Relaxed structures: P63/mmc MoTe2(0001) on P-3m1 Pd3P2S8(0001)

4 cells of MoTe2(0001) on 1 of Pd3P2S8(0001), with [1-210] along [11-20]; the film is strained by −3.2% and −3.2% in the plane and +2.7% along its normal. The learned potential PET-MAD placed the film on the substrate, for up to three pairs of terminations. DFT then relaxed up to 6 Å on each side of the interface, with the rest of the substrate held and the rest of the film rigid, and the same atoms of each slab alone.

The interface (16 Mo, 6 P, 9 Pd, 24 S and 32 Te atoms), relaxed in r2SCAN+rVV10:
87
Lattice="6.8632 0 0 -3.4316 5.9437 0 0 0 64.8" pbc="T T F"
S 3.428 1.979 6.61
P 3.432 1.985 8.507
S 1.843 1.07 9.575
S 5.018 1.069 9.577
S 3.434 3.817 9.575
Pd 3.429 0 10.931
Pd -1.714 2.975 10.933
Pd 1.711 2.977 10.929
S 0.001 2.13 12.282
S -1.588 4.881 12.286
S 1.585 4.881 12.282
P 0 3.963 13.345
S 3.432 1.981 13.869
S 0 3.963 15.251
P 3.432 1.981 15.775
S 1.845 1.066 16.829
S 5.018 1.066 16.829
S 3.432 3.813 16.829
Pd 3.432 0 18.19
Pd -1.716 2.972 18.19
Pd 1.716 2.972 18.19
S 0 2.131 19.552
S -1.586 4.878 19.552
S 1.586 4.878 19.552
P 0 3.963 20.606
S 3.432 1.981 21.129
S 0 3.963 22.512
P 3.432 1.981 23.035
S 1.841 1.064 24.087
S 5.019 1.062 24.088
S 3.428 3.816 24.088
Pd 1.71 2.973 25.444
Pd 5.146 2.972 25.441
Pd -0.004 5.941 25.443
S -0.004 2.13 26.801
S -1.594 4.879 26.797
S 1.579 4.876 26.806
P -0.012 3.961 27.865
S -0.025 3.961 29.761
Te 3.254 1.997 32.849
Te -0.178 1.989 32.865
Te -1.898 4.972 32.862
Te 1.547 4.974 32.868
Mo 3.253 0.018 34.692
Mo 6.689 0.016 34.704
Mo 1.54 2.986 34.693
Mo 4.968 2.987 34.692
Te -0.177 2 36.533
Te 3.254 1.997 36.53
Te -1.889 4.967 36.533
Te 1.536 4.968 36.532
Te 3.25 0.016 40.063
Te 6.682 0.016 40.063
Te 1.535 2.988 40.063
Te 4.966 2.988 40.063
Mo -0.181 1.998 41.901
Mo 3.25 1.998 41.901
Mo -1.897 4.97 41.901
Mo 1.535 4.97 41.901
Te 3.25 0.017 43.739
Te 6.682 0.017 43.739
Te 1.534 2.989 43.739
Te 4.966 2.989 43.739
Te -0.182 1.996 47.381
Te 3.25 1.996 47.381
Te -1.898 4.968 47.381
Te 1.534 4.968 47.381
Mo 3.249 0.015 49.219
Mo 6.681 0.015 49.219
Mo 1.533 2.987 49.219
Mo 4.965 2.987 49.219
Te -0.183 1.997 51.058
Te 3.249 1.997 51.058
Te -1.899 4.969 51.058
Te 1.533 4.969 51.058
Te 3.248 0.01 54.592
Te 6.68 0.01 54.592
Te 1.532 2.982 54.592
Te 4.964 2.982 54.592
Mo -0.185 1.991 56.43
Mo 3.247 1.991 56.43
Mo -1.9 4.963 56.43
Mo 1.531 4.963 56.43
Te 3.248 0.012 58.262
Te 6.68 0.012 58.262
Te 1.533 2.984 58.262
Te 4.964 2.984 58.262

The strained slab of P63/mmc MoTe2(0001) alone (16 Mo and 32 Te atoms), relaxed in r2SCAN+rVV10:
48
Lattice="6.8632 0 0 -3.4316 5.9437 0 0 0 40.32" pbc="T T F"
Te -0.229 2.005 7.459
Te 3.202 2.005 7.459
Te -1.945 4.977 7.46
Te 1.486 4.977 7.459
Mo 3.2 0.024 9.292
Mo 6.631 0.025 9.292
Mo 1.484 2.996 9.291
Mo 4.915 2.996 9.291
Te -0.232 2.004 11.13
Te 3.2 2.004 11.13
Te -1.947 4.976 11.13
Te 1.484 4.976 11.13
Te 3.204 0.028 14.662
Te 6.635 0.028 14.662
Te 1.488 3 14.662
Te 4.919 3 14.662
Mo -0.228 2.01 16.5
Mo 3.204 2.01 16.5
Mo -1.944 4.982 16.5
Mo 1.488 4.982 16.5
Te 3.203 0.029 18.339
Te 6.635 0.029 18.339
Te 1.488 3.001 18.339
Te 4.919 3.001 18.339
Te -0.229 2.008 21.98
Te 3.203 2.008 21.98
Te -1.945 4.98 21.98
Te 1.487 4.98 21.98
Mo 3.202 0.027 23.818
Mo 6.634 0.027 23.818
Mo 1.487 2.999 23.818
Mo 4.918 2.999 23.818
Te -0.23 2.009 25.657
Te 3.202 2.009 25.657
Te -1.945 4.981 25.657
Te 1.486 4.981 25.657
Te 3.201 0.022 29.191
Te 6.633 0.022 29.191
Te 1.486 2.994 29.191
Te 4.917 2.994 29.191
Mo -0.232 2.003 31.029
Mo 3.2 2.003 31.029
Mo -1.947 4.975 31.029
Mo 1.484 4.975 31.029
Te 3.202 0.024 32.861
Te 6.633 0.024 32.861
Te 1.486 2.996 32.861
Te 4.917 2.996 32.861
